Relaxed surfaces of Ag2InGaTe2Se2 (C2)

Miller indices refer to the conventional cell with roughly a = 8.9 Å, b = 12.1 Å, c = 6.3 Å, beta = 134.8°. A slab's termination, or an adsorbate's site, needn't be the most stable one. Unless it was free, the lattice is the bulk crystal's, which may come from another functional.

A (11-1) slab (6 Ag, 3 Ga, 3 In, 6 Se and 6 Te atoms), relaxed in r2SCAN+rVV10 with the first 12 atoms held:
24
Lattice="6.3217 0 0 3.1543 6.6761 0 0 0 30.2163" pbc="T T F"
Se 7.748 5.831 11.425
Ag 3.167 3.966 12.097
Te 1.681 1.702 12.66
Ga 6.328 6.348 13.333
Se 4.909 4.489 14.009
In 6.335 2.419 14.759
Te 4.667 0.289 15.381
Ag 3.174 4.869 16.031
Se 1.439 2.997 16.884
Ag 3.181 1.132 17.557
Te 4.849 5.544 18.119
Ga 6.341 3.514 18.793
Te 8.13 4.715 7.254
Se 1.649 0.667 8.391
Ga 2.737 2.758 8.548
In 6.333 5.404 9.236
Te 4.804 3.135 9.995
Ag 6.412 0.896 10.537
Se 4.953 1.619 19.441
In 3.254 6.268 20.3
Te 7.957 4.018 20.817
Ag 2.939 1.502 21.056
Ag 6.092 5.434 21.968
Se 1.137 0.338 22.518

A (010) slab (12 Ag, 6 Ga, 6 In, 12 Se and 12 Te atoms), relaxed in r2SCAN+rVV10 with the first 28 atoms held:
48
Lattice="6.3217 0 0 -0.0262 12.3027 0 0 0 32.1762" pbc="T T F"
Ga 3.161 0 11.634
Ag -0.007 3.076 11.564
Ga 3.148 6.151 11.634
Ag -0.02 9.227 11.564
Te 1.668 1.533 13.125
Te 4.64 4.618 13.125
Te 1.655 7.684 13.125
Te 4.627 10.77 13.125
In 0 0 14.73
In -0.013 6.151 14.73
Ag 3.154 3.076 14.876
Ag 3.141 9.227 14.876
Se 4.896 1.62 16.222
Se 1.413 4.532 16.222
Se 4.883 7.771 16.222
Se 1.4 10.683 16.222
Ag 3.161 0 17.489
Ag 3.148 6.151 17.489
Ga -0.007 3.076 17.56
Ga -0.02 9.227 17.56
Te 1.486 1.543 19.051
Te 4.822 4.609 19.051
Te 1.473 7.694 19.051
Te 4.809 10.76 19.051
In 3.154 3.076 20.655
In 3.141 9.227 20.655
Ag 0 0 20.801
Ag -0.013 6.151 20.801
Te 0.987 1.935 7.219
Te 5.331 3.915 7.16
In 3.145 2.999 8.792
In 4.486 10.136 9.099
Ag 0.266 0.138 9.194
Ag 5.837 5.497 9.3
Se 4.578 7.516 10.228
Se 1.901 10.765 10.246
Se 4.579 1.427 10.315
Se 1.797 4.666 10.277
Se 1.724 10.775 22.1
Se 4.456 1.416 22.178
Se 1.601 4.512 22.236
Se 4.304 7.471 22.177
Ga 1.879 6.956 23.031
Ag 0.421 2.375 23.095
Ag 0.041 8.902 23.15
Ga 3.168 12.118 23.513
Te 5.271 11.022 24.861
Te 1.073 0.618 25.074

A (110) slab (8 Ag, 4 Ga, 4 In, 8 Se and 8 Te atoms), relaxed in r2SCAN+rVV10 with the first 10 atoms held:
32
Lattice="6.1514 0 0 -3.069 6.7157 0 0 0 35.8105" pbc="T T F"
Se 1.473 2.483 14.945
In 3.096 4.469 15.498
Te 1.566 6.671 16.217
Ga 0.02 1.972 16.83
Se -1.433 3.822 17.455
Ag 0.027 5.828 18.355
Te 1.556 1.357 18.846
Ag 3.103 3.522 19.586
Se 1.487 5.459 20.523
In 0.027 0.729 21.075
Te 4.12 2.236 7.248
Ag -0.02 0.871 8.188
Ag -0.408 3.765 8.793
Se -1.472 6.206 9.474
In 3.268 1.55 9.79
Te 1.636 3.705 10.594
Ga 3.097 5.782 11.286
Se 4.721 0.91 11.893
Ag 0.109 2.893 12.73
Te -1.521 5.08 13.274
Ag 3.084 0.543 13.997
Te 4.633 2.928 21.805
Ga 0.043 4.935 22.396
Se 1.694 0.095 23.015
Ag 3.121 2.141 24.014
Te 1.514 4.336 24.453
Ag -2.728 6.221 25.207
Se 4.747 1.52 25.987
In -0.048 3.704 26.683
Ga 2.757 1.271 27.237
Te -1.584 5.803 27.678
Se 1.835 3.085 28.349
